Relaxed surfaces of Au3Cs2 (Immm)

Miller indices refer to the conventional cell with roughly a = 5.0 Å, b = 5.5 Å, c = 11.9 Å. A slab's termination, or an adsorbate's site, needn't be the most stable one. Unless it was free, the lattice is the bulk crystal's, which may come from another functional.

A (001) slab (9 Au and 6 Cs atoms), relaxed in r2SCAN+rVV10:
15
Lattice="5.0751 0 0 0 5.4878 0 0 0 31.7231" pbc="T T F"
Cs 2.538 0 8.208
Au 0 1.372 10.341
Au 0 4.115 10.341
Au 2.538 2.744 10.425
Cs 2.538 0 12.551
Cs 0 2.744 13.669
Au 0 0 15.862
Au 2.538 1.376 15.862
Au 2.538 4.112 15.862
Cs 0 2.744 18.054
Cs 2.538 0 19.172
Au 2.538 2.744 21.298
Au 0 1.372 21.382
Au 0 4.115 21.382
Cs 2.538 0 23.515
